Relaxed point defects in CdAl4As4S (R3m)

Each is one defect in a periodic cell, named by the atoms that it adds and removes. Nearby atoms may have rearranged, and its site needn't be the most stable one. Unless it was free, the lattice is the bulk crystal's, which may come from another functional.

One S vacancy (Al28As28Cd7S6, charge +2), relaxed in r2SCAN+rVV10:
69
Lattice="-8.0342 -6.9578 0 2.0086 -10.4368 0 0 -2.3193 16.5098" pbc="T T T"
Cd 1.98 -10.452 0.02
Cd -1.985 -10.45 0.021
Cd -1.998 -3.462 0.022
Cd -3.689 -14.114 0.176
Cd -6.01 -10.054 0.179
Cd -0.339 -7.136 0.175
As -6.027 -17.415 2.578
As -2 -10.422 2.58
As -4.026 -6.959 2.564
As -2.035 -3.475 2.581
As -4.037 -13.911 2.66
As -6.03 -10.451 2.662
As 0.006 -6.949 2.659
Al -6.027 -15.12 3.39
Al -3.981 -11.581 3.392
Al -0.001 -11.599 3.378
Al -6.019 -8.106 3.403
Al -2.025 -8.119 3.399
Al -4.011 -4.657 3.401
Al -0.036 -4.62 3.392
As -6.032 -15.078 5.839
As -4.017 -11.591 5.839
As -0.006 -11.592 5.827
As -6.029 -8.109 5.848
As -2.019 -8.115 5.845
As -4.023 -4.642 5.847
As -0.01 -4.635 5.838
Al -4.018 -16.234 6.639
Al -6.024 -12.757 6.613
Al -2.003 -12.757 6.62
Al -4.018 -9.277 6.634
Al -0.002 -9.281 6.625
Al -2.009 -5.8 6.631
Al -0.004 -2.317 6.618
As -4.018 -16.235 9.099
As -6.026 -12.756 9.08
As -1.995 -12.749 9.079
As -4.019 -9.277 9.088
As -0.002 -9.277 9.088
As -2.021 -5.79 9.088
As -0.002 -2.335 9.077
Al -6.023 -17.416 9.842
Al -3.997 -13.907 9.843
Al -0.008 -6.952 9.842
Al -6.018 -10.439 9.867
Al -2.008 -10.437 9.868
Al -4.012 -6.966 9.873
Al -2.003 -3.48 9.886
As -6.031 -17.447 12.342
As -3.973 -13.897 12.345
As -2.024 -10.451 12.335
As -6.03 -10.421 12.335
As -4.001 -6.967 12.34
As -0.041 -6.931 12.344
As -2.01 -3.481 12.357
Al -6.022 -15.08 12.603
Al -1.98 -15.112 13.135
Al -4.039 -11.576 13.127
Al -0.034 -11.605 13.131
Al -2.013 -8.158 13.129
Al -5.987 -8.113 13.131
Al 0.021 -4.609 13.131
S -2.022 -15.063 15.401
S -3.997 -11.624 15.393
S 0.019 -11.579 15.396
S -6.065 -8.12 15.397
S -2.009 -8.095 15.396
S 0.006 -4.666 15.397
Cd -4.028 -9.284 16.493

One S vacancy (Al28As28Cd7S6, charge -2), loosely relaxed in r2SCAN+rVV10:
69
Lattice="-8.0342 -6.9578 0 2.0086 -10.4368 0 0 -2.3193 16.5098" pbc="T T T"
As -4.075 -13.88 2.257
As -6.049 -10.411 2.542
As -0.037 -6.97 2.549
As -6.033 -17.37 2.572
As -2.031 -10.428 2.564
As -4.038 -6.962 2.572
As -2.013 -3.477 2.566
Al -4.088 -4.595 3.231
Al -6.013 -15.019 3.286
Al -4.061 -11.632 3.274
Al -0.001 -11.585 3.331
Al -6.036 -8.129 3.352
Al -2.01 -8.112 3.364
Al 0.016 -4.663 3.358
As -6.013 -15.064 5.79
As -4.025 -11.614 5.784
As 0.003 -11.585 5.817
As -6.027 -8.118 5.831
As -2.018 -8.119 5.845
As -4.026 -4.634 5.762
As -0.007 -4.642 5.837
Al -4.005 -16.23 6.618
Al -6.024 -12.766 6.644
Al -2.003 -12.76 6.604
Al -4.017 -9.301 6.628
Al 0.017 -9.264 6.635
Al -2.008 -5.799 6.65
Al 0.006 -2.325 6.632
As -3.99 -16.243 9.081
As -6.013 -12.775 9.116
As -1.981 -12.765 9.072
As -4.005 -9.291 9.103
As 0.017 -9.282 9.115
As -1.963 -5.819 9.147
As 0.021 -2.331 9.093
Al -5.995 -17.41 9.911
Al -3.979 -13.928 9.902
Al -6.002 -10.457 9.93
Al -1.99 -10.46 9.931
Al -3.99 -6.966 9.934
Al -1.98 -3.483 9.928
Al 0.066 -6.999 10.051
As -5.975 -17.432 12.348
As -3.956 -13.94 12.334
As -5.993 -10.479 12.383
As -1.998 -10.468 12.398
As -3.979 -6.964 12.39
As -1.952 -3.47 12.386
As 0.154 -7.058 12.562
Al -1.948 -15.057 13.189
Al -3.998 -11.665 13.214
Al 0.059 -11.576 13.217
Al -5.992 -8.165 13.192
Al -1.969 -8.142 13.224
Al 0.033 -4.681 13.221
Al -5.722 -15.244 13.514
S -1.994 -14.99 15.44
S -6.013 -8.075 15.44
S -4.226 -11.834 15.464
S 0.025 -11.289 15.467
S -2.159 -8.22 15.464
S -0.056 -4.542 15.459
Cd -4.512 -15.896 15.894
Cd -6.391 -13.301 16.441
Cd 0.26 -8.692 16.445
Cd -1.963 -12.621 16.472
Cd 1.963 -12.647 16.49
Cd -4.157 -9.482 16.499
Cd -2.052 -5.853 16.476

One As vacancy (Al28As27Cd7S7, charge +3), relaxed in r2SCAN+rVV10:
69
Lattice="-8.0342 -6.9578 0 2.0086 -10.4368 0 0 -2.3193 16.5098" pbc="T T T"
As -3.966 -13.934 2.523
As -6.068 -10.473 2.53
As -2.041 -10.401 2.532
As -0.016 -6.952 2.533
As -3.972 -6.937 2.537
As -2.009 -3.514 2.53
Al -4.029 -11.609 3.366
Al -1.978 -8.111 3.43
Al -4.003 -4.662 3.426
Al -0.021 -4.635 3.429
Al -6.006 -14.555 3.57
Al -0.465 -11.863 3.569
Al -5.561 -8.386 3.567
As -4.021 -11.598 5.821
As -6.024 -15.094 5.887
As 0.019 -11.583 5.879
As -6.056 -8.104 5.877
As -2.035 -8.108 5.856
As 0.001 -4.664 5.852
As -3.999 -4.621 5.851
Al -3.97 -16.214 6.669
Al -2.02 -12.753 6.687
Al -6.009 -12.743 6.691
Al -4.017 -9.297 6.681
Al -0.037 -9.255 6.667
Al -2.006 -5.798 6.681
Al 0.002 -2.372 6.669
As -4.016 -16.235 9.104
As -6.024 -12.757 9.123
As -2.007 -12.753 9.12
As -4.028 -9.278 9.114
As 0.002 -9.283 9.1
As -2.004 -5.794 9.114
As -0.002 -2.319 9.105
Al -6.017 -17.4 9.898
Al -4.009 -13.921 9.903
Al -6.028 -10.44 9.913
Al -2.007 -10.433 9.893
Al -4.005 -6.956 9.891
Al 0.003 -6.969 9.893
Al -1.999 -3.48 9.909
As -2.031 -10.428 12.344
As 0.006 -6.992 12.344
As -3.991 -6.946 12.343
As -6.019 -17.408 12.365
As -4.012 -13.921 12.353
As -6.032 -10.439 12.376
As -1.997 -3.475 12.373
Al -6.007 -15.087 13.113
Al -1.999 -15.073 13.114
Al -4.015 -11.61 13.116
Al -0.026 -11.578 13.097
Al -5.979 -8.104 13.099
Al -2 -8.124 13.132
Al 0.007 -4.691 13.099
S -6.021 -15.052 15.391
S -2.024 -15.094 15.393
S -3.985 -11.613 15.395
S -0.076 -11.534 15.403
S -5.923 -8.08 15.403
S -2.005 -8.124 15.409
S -0.006 -4.752 15.403
Cd 0.007 -2.329 15.687
Cd -4.052 -16.196 16.455
Cd -2.016 -12.82 16.462
Cd -5.955 -12.749 16.461
Cd -3.959 -9.34 16.467
Cd 0.03 -9.207 16.462
Cd -2.078 -5.823 16.459

One As vacancy (Al28As27Cd7S7, charge -3), loosely relaxed in r2SCAN+rVV10:
69
Lattice="-8.0342 -6.9578 0 2.0086 -10.4368 0 0 -2.3193 16.5098" pbc="T T T"
Cd -2.05 -10.503 -0.001
As -6.032 -17.382 2.549
As -6.033 -10.444 2.494
As -2.003 -3.468 2.532
As -4.016 -13.903 2.552
As -2.025 -10.432 2.595
As -4.02 -6.955 2.553
As -0.007 -6.938 2.578
Al -6.029 -8.128 3.33
Al -4.005 -4.627 3.335
Al -6.02 -15.061 3.363
Al -4.035 -11.592 3.369
Al 0.006 -11.593 3.358
Al -2.011 -8.103 3.366
Al 0.01 -4.617 3.37
As -6.035 -15.042 5.828
As -4.032 -11.56 5.837
As -0.009 -11.564 5.826
As -6.033 -8.09 5.802
As -2.017 -8.067 5.827
As -4.011 -4.598 5.798
As 0.001 -4.574 5.848
Al -4 -16.203 6.627
Al -6.031 -12.724 6.679
Al -2.011 -12.727 6.659
Al -4.019 -9.234 6.661
Al -0.014 -9.243 6.656
Al -2.001 -5.745 6.667
Al 0.003 -2.248 6.717
As -4.015 -16.189 9.049
As -6.036 -12.706 9.125
As -2.021 -12.713 9.109
As -4.029 -9.221 9.11
As -0.019 -9.232 9.079
As -1.998 -5.707 9.119
As 0.004 -2.139 9.176
Al -2.009 -10.392 9.935
Al -4.015 -6.881 9.926
Al -4.01 -13.908 9.962
Al -6.056 -10.37 9.954
Al -0.017 -6.936 9.972
Al -1.973 -3.375 9.958
Al -6.013 -17.166 10.211
As -4.183 -14.127 12.395
As 0.071 -13.725 12.415
As -2.099 -10.48 12.385
As -6.075 -10.311 12.404
As 0.143 -7.108 12.396
As -3.958 -6.891 12.374
Al -6.014 -16.395 12.741
Al -1.984 -14.966 13.09
Al -4.13 -11.707 13.092
Al -1.969 -8.11 13.085
Al 0 -4.708 13.081
Al 0.164 -11.24 13.193
Al -6.174 -7.805 13.157
S -6.016 -15.273 15.185
S -2.014 -15.111 15.399
S -4.066 -11.689 15.396
S -1.967 -8.168 15.402
S 0.026 -4.679 15.393
S -0.058 -11.649 15.492
S -5.943 -8.178 15.466
Cd -6.052 -13.016 16.368
Cd -8.013 -9.289 16.444
Cd -2.001 -5.834 16.434
Cd -4.091 -16.265 16.453
Cd -3.954 -9.367 16.464
Cd 0.106 -9.297 16.481

One As vacancy (Al28As27Cd7S7, charge -1), relaxed in r2SCAN+rVV10:
69
Lattice="-8.0342 -6.9578 0 2.0086 -10.4368 0 0 -2.3193 16.5098" pbc="T T T"
Cd -3.996 -14.013 0.024
Cd -1.929 -3.433 0.024
Cd -7.476 -7.286 0.902
As -6 -10.498 2.512
As -0.068 -6.941 2.542
As -3.929 -6.815 2.507
As -4.231 -14.169 2.6
As -2.106 -10.487 2.564
As -1.943 -3.157 2.604
Al -5.974 -8.087 3.035
Al -4.095 -11.78 3.332
Al -2.06 -8.128 3.311
Al -0.043 -4.579 3.306
Al -3.993 -4.488 3.315
Al -6.402 -15.488 3.375
Al 0.151 -11.07 3.373
As -6.112 -8.057 5.599
As -6.104 -15.078 5.824
As -4.066 -11.598 5.797
As -0.04 -11.53 5.827
As -2.048 -8.098 5.798
As -4.049 -4.598 5.797
As -0.04 -4.608 5.787
Al -4.089 -9.242 6.517
Al -4.06 -16.223 6.562
Al -6.074 -12.751 6.593
Al -2.031 -12.724 6.61
Al -2.04 -5.776 6.6
Al -0.028 -2.274 6.564
Al -0.049 -9.254 6.699
As -4.033 -16.239 9.047
As -4.043 -9.269 9.023
As -0.002 -2.308 9.046
As -6.038 -12.751 9.065
As -2.017 -12.743 9.081
As -0.023 -9.259 9.147
As -2.025 -5.787 9.076
Al -6.028 -17.401 9.9
Al -4.02 -13.921 9.876
Al -6.027 -10.432 9.88
Al -2.027 -10.433 9.913
Al -4.029 -6.964 9.882
Al -0.004 -6.932 9.911
Al -2.004 -3.468 9.893
As -4.001 -13.93 12.343
As -6.006 -10.448 12.344
As -6.011 -17.423 12.363
As -1.972 -10.452 12.393
As -4.014 -6.981 12.352
As 0.022 -6.94 12.37
As -1.99 -3.486 12.364
Al -6.003 -15.102 13.143
Al -1.986 -15.1 13.158
Al -3.991 -11.609 13.159
Al -6.011 -8.148 13.201
Al -1.977 -8.118 13.155
Al 0.031 -4.627 13.21
Al 0.05 -11.633 13.267
S -5.996 -15.136 15.395
S -2.011 -15.121 15.421
S -3.964 -11.616 15.417
S -6.074 -8.211 15.449
S -1.923 -8.087 15.413
S 0.222 -11.757 15.52
S 0.054 -4.548 15.459
Cd -6.016 -12.817 16.439
Cd -3.961 -9.242 16.435
Cd -1.903 -12.76 16.492
Cd 0.034 -9.416 16.475

One As vacancy (Al28As27Cd7S7, charge -2, atomic moments summing to 0.4 μB), relaxed in r2SCAN+rVV10:
69
Lattice="-8.0342 -6.9578 0 2.0086 -10.4368 0 0 -2.3193 16.5098" pbc="T T T"
Cd -4.024 -14.023 0.026
Cd 0.018 -7.085 0.005
Cd -1.935 -3.43 0.02
Cd -7.777 -7.214 0.903
As -3.943 -6.829 2.528
As -4.219 -14.145 2.607
As -2.098 -10.488 2.569
As -6.023 -10.369 2.555
As 0.026 -7.013 2.586
As -1.924 -3.187 2.599
Al -6.135 -7.875 3.113
Al -4.122 -11.724 3.315
Al 0.219 -11.068 3.278
Al -2.038 -8.126 3.3
Al -0.006 -4.61 3.287
Al -3.98 -4.493 3.301
Al -6.266 -15.682 3.375
As -6.049 -8.083 5.688
As -6.063 -15.091 5.827
As -4.043 -11.61 5.795
As -0.006 -11.551 5.778
As -2.018 -8.113 5.799
As -4.028 -4.613 5.795
As -0.01 -4.616 5.783
Al -4.049 -9.262 6.546
Al -4.034 -16.238 6.589
Al -6.048 -12.77 6.59
Al -1.996 -12.732 6.588
Al -2.011 -5.787 6.584
Al 0.001 -2.279 6.568
Al -0.011 -9.279 6.665
As -4.018 -9.276 9.043
As -4.011 -16.236 9.071
As -6.026 -12.755 9.068
As -2.007 -12.749 9.069
As -0.011 -9.275 9.123
As -2.01 -5.797 9.066
As 0.006 -2.314 9.054
Al -6.015 -17.401 9.898
Al -4.009 -13.918 9.885
Al -6.014 -10.435 9.88
Al -2.013 -10.441 9.909
Al -4.01 -6.968 9.889
Al 0.007 -6.951 9.895
Al -1.999 -3.477 9.884
As -6.015 -10.445 12.339
As -2.003 -3.486 12.349
As -6.018 -17.415 12.357
As -4.009 -13.926 12.351
As -1.991 -10.448 12.377
As -4.013 -6.976 12.355
As 0.013 -6.955 12.35
Al -6.014 -15.097 13.157
Al -1.993 -15.096 13.165
Al -4.004 -11.604 13.164
Al 0.025 -11.621 13.232
Al -6.017 -8.141 13.202
Al -1.985 -8.12 13.165
Al 0.018 -4.641 13.181
S -6.017 -15.105 15.407
S -2.028 -15.116 15.422
S -3.987 -11.607 15.416
S -6.114 -8.211 15.434
S -1.954 -8.098 15.419
S 0.031 -4.568 15.411
S 0.155 -11.717 15.466
Cd -6.05 -12.774 16.486
Cd -1.925 -12.751 16.504
Cd -4.021 -9.234 16.462

One Cd vacancy (Al28As28Cd6S7, charge -2), relaxed in r2SCAN+rVV10:
69
Lattice="-8.0342 -6.9578 0 2.0086 -10.4368 0 0 -2.3193 16.5098" pbc="T T T"
As -6.029 -17.398 2.298
As -4.036 -13.927 2.569
As -1.995 -10.45 2.568
As -6.025 -10.424 2.566
As -4.032 -6.963 2.564
As 0.005 -6.972 2.563
As -2.006 -3.472 2.565
Al -6.024 -15.196 3.301
Al -4.012 -11.603 3.326
Al 0.105 -11.551 3.302
Al -6.119 -8.065 3.3
Al -2.01 -8.125 3.328
Al 0.009 -4.65 3.327
Al -4.012 -4.64 3.328
As -6.031 -15.083 5.8
As -4.021 -11.596 5.813
As 0.006 -11.593 5.801
As -6.035 -8.11 5.799
As -2.012 -8.119 5.817
As -4.021 -4.637 5.817
As -0.002 -4.636 5.817
Al -4.02 -16.238 6.625
Al -6.023 -12.769 6.614
Al -1.997 -12.752 6.613
Al -4.024 -9.275 6.615
Al 0.008 -9.284 6.626
Al -2.005 -5.801 6.623
Al 0.006 -2.314 6.628
As -4.018 -16.234 9.096
As -6.027 -12.755 9.088
As -2.006 -12.751 9.086
As -4.018 -9.275 9.089
As 0.002 -9.273 9.096
As -2.012 -5.796 9.094
As -0.002 -2.317 9.097
Al -6.02 -17.395 9.929
Al -4.01 -13.915 9.913
Al -6.02 -10.439 9.921
Al -2.001 -10.436 9.919
Al -4.014 -6.961 9.923
Al 0.004 -6.956 9.922
Al -2.005 -3.48 9.925
As -6.024 -17.399 12.379
As -4.018 -13.913 12.371
As -6.027 -10.438 12.371
As -2.003 -10.44 12.376
As -4.022 -6.964 12.381
As -0.002 -6.949 12.379
As -2.008 -3.479 12.375
Al -6.024 -15.084 13.186
Al -1.998 -15.08 13.186
Al -4.014 -11.592 13.189
Al 0.007 -11.602 13.243
Al -6.021 -8.125 13.244
Al -2.002 -8.121 13.192
Al 0.006 -4.638 13.244
S -2.035 -15.098 15.439
S -6.033 -15.046 15.438
S 0.156 -11.692 15.449
S -3.987 -11.601 15.442
S -6.187 -8.214 15.448
S -2.007 -8.114 15.447
S 0 -4.455 15.449
Cd -4.048 -16.363 16.482
Cd -6.115 -12.673 16.479
Cd -1.891 -12.724 16.482
Cd 0.008 -9.403 16.474
Cd -4.126 -9.221 16.476
Cd -1.909 -5.727 16.477

One Al vacancy (Al27As28Cd7S7, charge -3), loosely relaxed in r2SCAN+rVV10:
69
Lattice="-8.0342 -6.9578 0 2.0086 -10.4368 0 0 -2.3193 16.5098" pbc="T T T"
As -6.031 -17.389 2.543
As -2.016 -10.44 2.549
As -4.022 -6.956 2.545
As -0.012 -6.962 2.549
As -2.008 -3.478 2.55
As -4.015 -13.918 2.55
As -6.032 -10.428 2.553
Al -6.025 -8.116 3.35
Al -6.025 -15.07 3.352
Al -4.023 -11.603 3.354
Al 0.004 -11.597 3.35
Al -2.008 -8.122 3.351
Al -4.014 -4.639 3.351
Al 0.009 -4.647 3.355
As -6.032 -15.072 5.82
As -4.024 -11.594 5.824
As -0.006 -11.591 5.821
As -6.03 -8.106 5.821
As -2.015 -8.118 5.822
As -4.021 -4.637 5.822
As -0.002 -4.634 5.826
Al -4.02 -16.228 6.669
Al -6.024 -12.76 6.671
Al -2.008 -12.757 6.656
Al -4.019 -9.277 6.653
Al 0.004 -9.275 6.667
Al -2.006 -5.799 6.654
Al 0.003 -2.316 6.653
As -4.032 -16.221 9.11
As -6.029 -12.767 9.113
As -2.015 -12.752 9.1
As -4.023 -9.27 9.1
As 0.009 -9.267 9.107
As -2.007 -5.801 9.096
As 0.002 -2.308 9.096
Al -6.027 -10.452 9.93
Al -1.991 -10.428 9.926
Al -4.028 -6.942 9.929
Al -2.002 -3.478 9.919
Al -6.022 -17.403 10.028
Al -4.003 -13.908 10.033
Al -0.008 -6.954 10.028
As -6.022 -17.195 12.431
As -4.185 -14.004 12.437
As -6.019 -10.454 12.377
As -1.998 -10.419 12.372
As 0.151 -7.057 12.433
As -4.042 -6.943 12.375
As -2.007 -3.476 12.368
Al -2.086 -15.005 13.092
Al -3.979 -11.691 13.091
Al 0.103 -11.556 13.088
Al -6.122 -8.096 13.087
Al -1.947 -8.044 13.089
Al -0.007 -4.742 13.091
S -6.025 -15.074 15.288
S -2.009 -15.088 15.403
S -4.033 -11.594 15.402
S -0.015 -11.582 15.402
S -6.02 -8.098 15.4
S -2.002 -8.124 15.4
S 0.02 -4.632 15.404
Cd -4.138 -16.16 16.444
Cd -6.024 -12.901 16.447
Cd -2.019 -12.761 16.448
Cd 2.007 -12.741 16.442
Cd -4.018 -9.275 16.443
Cd 0.124 -9.204 16.443
Cd -1.995 -5.801 16.448

One Al vacancy (Al27As28Cd7S7, charge -2, atomic moments summing to 0.5 μB), loosely relaxed in r2SCAN+rVV10:
69
Lattice="-8.0342 -6.9578 0 2.0086 -10.4368 0 0 -2.3193 16.5098" pbc="T T T"
As -6.034 -17.388 2.551
As -4.016 -13.917 2.559
As -6.032 -10.433 2.553
As -2.017 -10.438 2.559
As -4.022 -6.956 2.552
As -0.011 -6.955 2.555
As -2.007 -3.478 2.558
Al -6.027 -8.12 3.343
Al -2.008 -8.119 3.349
Al -4.013 -4.638 3.348
Al -6.027 -15.067 3.351
Al -4.025 -11.602 3.357
Al 0.001 -11.597 3.352
Al 0.009 -4.643 3.361
As -6.036 -15.071 5.82
As -4.027 -11.591 5.828
As -0.011 -11.589 5.824
As -6.031 -8.11 5.814
As -2.017 -8.112 5.821
As -4.02 -4.636 5.818
As -0.005 -4.629 5.831
Al -4.019 -16.23 6.637
Al -2.013 -12.757 6.644
Al -4.019 -9.273 6.644
Al -2.007 -5.795 6.648
Al 0 -2.308 6.645
Al -6.029 -12.758 6.657
Al -0.003 -9.272 6.652
As -4.022 -16.224 9.08
As -6.046 -12.763 9.104
As -2.023 -12.752 9.098
As -4.025 -9.269 9.099
As -0.011 -9.259 9.099
As -2.012 -5.787 9.097
As -0.004 -2.301 9.1
Al -6.022 -17.372 9.95
Al -6.029 -10.447 9.915
Al -2.003 -10.435 9.918
Al -4.021 -6.942 9.913
Al -2.01 -3.467 9.915
Al -4.024 -13.92 9.966
Al -0.022 -6.95 10.014
As -5.984 -17.248 12.385
As -4.125 -14.031 12.395
As 0.027 -13.863 12.37
As -6.055 -10.448 12.367
As -2.039 -10.446 12.372
As 0.155 -7.088 12.422
As -4.005 -6.939 12.364
Al -2.038 -15.024 13.126
Al -4.051 -11.685 13.139
Al -6.046 -8.086 13.137
Al -1.949 -8.062 13.112
Al -0.024 -4.757 13.113
Al 0.052 -11.506 13.15
S -6.004 -15.088 15.245
S -2.003 -15.083 15.414
S -4.047 -11.607 15.42
S -0.004 -11.565 15.43
S -6.011 -8.099 15.42
S -1.994 -8.131 15.406
S 0.016 -4.645 15.405
Cd -4.139 -16.152 16.467
Cd -6.036 -12.932 16.459
Cd -2.016 -12.757 16.469
Cd -8.027 -9.281 16.46
Cd -4.004 -9.278 16.465
Cd 0.146 -9.176 16.462
Cd -1.996 -5.809 16.469

One interstitial S atom (Al28As28Cd7S8, charge -2), relaxed in r2SCAN+rVV10:
71
Lattice="-8.0342 -6.9578 0 2.0086 -10.4368 0 0 -2.3193 16.5098" pbc="T T T"
Cd 1.974 -10.465 0.001
Cd -4.021 -6.9 0.023
Cd -0.011 -6.967 0.055
As -6.043 -10.451 2.537
As -2.033 -10.464 2.545
As -6.048 -17.404 2.57
As -4.04 -13.93 2.569
As -4.045 -6.961 2.594
As -0.041 -6.97 2.606
As -2.036 -3.493 2.568
Al -6.052 -15.083 3.357
Al -4.044 -11.609 3.353
Al -0.01 -11.609 3.353
Al -2.041 -8.159 3.36
Al -6.047 -8.147 3.353
Al -4.037 -4.647 3.399
Al -0.008 -4.641 3.352
As -6.071 -15.068 5.799
As -4.06 -11.591 5.797
As -0.001 -11.599 5.796
As -6.062 -8.152 5.798
As -2.046 -8.159 5.802
As -0.002 -4.639 5.795
As -4.044 -4.646 5.851
Al -4.08 -16.272 6.595
Al -2.028 -12.718 6.593
Al -0.022 -9.291 6.641
Al -1.985 -5.837 6.587
Al -6.037 -12.765 6.661
Al -4.05 -9.287 6.667
Al -0.023 -2.341 6.665
As -4.199 -16.318 8.988
As -2.013 -12.581 8.981
As -1.879 -5.895 8.982
As -5.942 -12.767 9.114
As -0.017 -9.28 9.096
As -4.086 -9.185 9.117
As -0.083 -2.408 9.116
Al -6.098 -17.486 9.865
Al -6.043 -10.442 9.884
Al -2.066 -10.353 9.86
Al 0.089 -6.969 9.87
Al -4.047 -6.815 9.945
Al -2.138 -3.571 9.946
Al -3.899 -13.98 9.951
S -2.026 -15.073 10.716
As -1.985 -10.493 12.35
As -6.01 -17.353 12.354
As -6.03 -10.441 12.358
As -0.073 -6.971 12.358
As -4.165 -13.837 12.499
As -4.04 -7.121 12.482
As -1.872 -3.426 12.486
Al -2.013 -15.088 13.005
Al -6.101 -15.046 13.185
Al -4.031 -11.556 13.185
Al 0.069 -11.579 13.173
Al -6.062 -8.16 13.188
Al -2.027 -8.205 13.18
Al 0.047 -4.663 13.19
S -2.009 -15.085 15.365
S -0.01 -11.572 15.449
S -6.053 -15.116 15.459
S -3.995 -11.531 15.459
S -6.076 -8.13 15.461
S -1.985 -8.123 15.455
S 0.034 -4.679 15.463
Cd -3.98 -16.222 16.495
Cd -5.968 -12.781 16.48
Cd -2.01 -12.802 16.473
Cd -2.038 -5.779 16.494

One interstitial As atom (Al28As29Cd7S7, charge +1), relaxed in r2SCAN+rVV10:
71
Lattice="-8.0342 -6.9578 0 2.0086 -10.4368 0 0 -2.3193 16.5098" pbc="T T T"
Cd -4.063 -13.907 0.01
Cd -2.126 -10.45 0.012
Cd -0.109 -6.926 0.016
Cd -4.131 -6.995 0.077
As -6.637 -8.199 1.719
As 1.583 -10.246 2.401
As -6.094 -10.558 2.523
As -1.978 -3.415 2.529
As -3.941 -13.879 2.587
As -2.081 -10.37 2.586
As 0.171 -6.918 2.578
As -3.572 -6.802 2.615
Al -5.898 -15.03 3.425
Al -3.99 -11.554 3.443
Al -0.149 -11.609 3.386
Al -0.073 -4.645 3.421
Al -3.922 -4.534 3.423
Al -1.746 -8.105 3.45
Al -5.301 -8.103 3.623
As -0.013 -11.587 5.831
As -6.008 -15.077 5.866
As -4.033 -11.586 5.879
As -6 -8.103 5.906
As -1.98 -8.119 5.884
As -3.997 -4.611 5.863
As -0.01 -4.646 5.854
Al -0.019 -2.331 6.612
Al -3.984 -16.197 6.676
Al -6.03 -12.76 6.671
Al -2.008 -12.741 6.674
Al -3.982 -9.279 6.706
Al 0.024 -9.285 6.677
Al -2.006 -5.799 6.677
As -4.03 -16.217 9.12
As -6.053 -12.741 9.117
As -2.036 -12.734 9.113
As -4.037 -9.252 9.135
As -0.012 -9.273 9.119
As -2.032 -5.786 9.12
As -0.019 -2.302 9.068
Al -6.033 -17.394 9.902
Al -4.038 -13.899 9.915
Al -6.05 -10.421 9.903
Al -2.03 -10.418 9.906
Al -0.021 -6.956 9.91
Al -4.033 -6.938 9.934
Al -2.027 -3.461 9.888
As -0.062 -13.898 12.337
As -2.087 -10.412 12.346
As -6.068 -17.406 12.356
As -4.071 -13.904 12.371
As -6.082 -10.425 12.358
As -0.05 -6.969 12.361
As -4.063 -6.944 12.389
Al -6.069 -15.09 13.124
Al -2.056 -15.059 13.15
Al -0.079 -11.575 13.085
Al -0.065 -4.641 13.092
Al -4.074 -11.587 13.151
Al -6.063 -8.116 13.164
Al -2.054 -8.112 13.169
S -0.245 -11.506 15.334
S -0.111 -4.619 15.338
S -6.096 -15.155 15.39
S -2.075 -15.058 15.418
S -4.113 -11.593 15.422
S -6.095 -8.106 15.438
S -2.117 -8.125 15.436
Cd 1.758 -12.629 16.255
Cd -6.133 -12.835 16.355
Cd -2.07 -5.795 16.458

One interstitial As atom (Al28As29Cd7S7, charge +3), relaxed in r2SCAN+rVV10:
71
Lattice="-8.0342 -6.9578 0 2.0086 -10.4368 0 0 -2.3193 16.5098" pbc="T T T"
As -5.993 -10.604 2.466
As -2.015 -10.457 2.541
As -0.173 -6.918 2.498
As -1.869 -3.372 2.467
As -6.006 -17.363 2.551
As -4.008 -13.953 2.556
As -4.029 -6.94 2.562
Al -6.23 -14.959 3.302
Al -6.024 -8.364 3.28
Al -3.787 -4.52 3.281
Al -3.969 -11.612 3.421
Al -0.014 -11.557 3.42
Al -2.038 -8.183 3.425
Al 0.008 -4.641 3.37
As -6.018 -5.8 4.139
As -6.042 -15.069 5.837
As -4.042 -11.564 5.844
As -0.031 -11.62 5.844
As -6.036 -8.123 5.806
As -1.986 -8.121 5.846
As -4.02 -4.634 5.808
As -0.004 -4.629 5.812
Al -6.025 -12.712 6.671
Al -2.055 -12.719 6.674
Al -3.973 -9.258 6.676
Al -0.017 -9.329 6.678
Al -1.972 -5.825 6.662
Al -0.045 -2.331 6.663
Al -4.026 -16.231 6.844
As -6.032 -12.761 9.105
As -2.015 -12.761 9.105
As -4.027 -9.269 9.106
As 0.004 -9.271 9.109
As -2.015 -5.789 9.098
As 0.002 -2.312 9.096
As -4.019 -16.232 9.225
Al -6.049 -17.412 9.939
Al -4.018 -13.884 9.946
Al -6.025 -10.439 9.901
Al -2.006 -10.437 9.901
Al -3.985 -6.97 9.938
Al -0.002 -6.955 9.913
Al -2.004 -3.476 9.906
As -6.022 -10.439 12.35
As -6.037 -17.401 12.38
As -4.022 -13.903 12.391
As -2.005 -10.434 12.357
As -4.009 -6.956 12.38
As -0.002 -6.956 12.37
As -2.013 -3.48 12.359
Al -6.023 -15.083 13.137
Al -2.007 -15.074 13.142
Al -4.007 -11.582 13.145
Al -0.002 -11.608 13.145
Al -6.02 -8.123 13.108
Al -2.003 -8.124 13.142
Al 0.008 -4.632 13.124
S -6.023 -15.096 15.416
S -2.022 -15.071 15.421
S -4.002 -11.575 15.423
S -0.005 -11.612 15.423
S -6.024 -8.121 15.388
S -2.018 -8.117 15.418
S 0.017 -4.615 15.401
Cd -4.016 -16.265 16.428
Cd -6.015 -12.761 16.388
Cd -8.016 -9.259 16.427
Cd -4.036 -9.26 16.435
Cd -0.006 -9.287 16.421
Cd -1.998 -5.786 16.39
Cd -2.012 -12.76 16.467
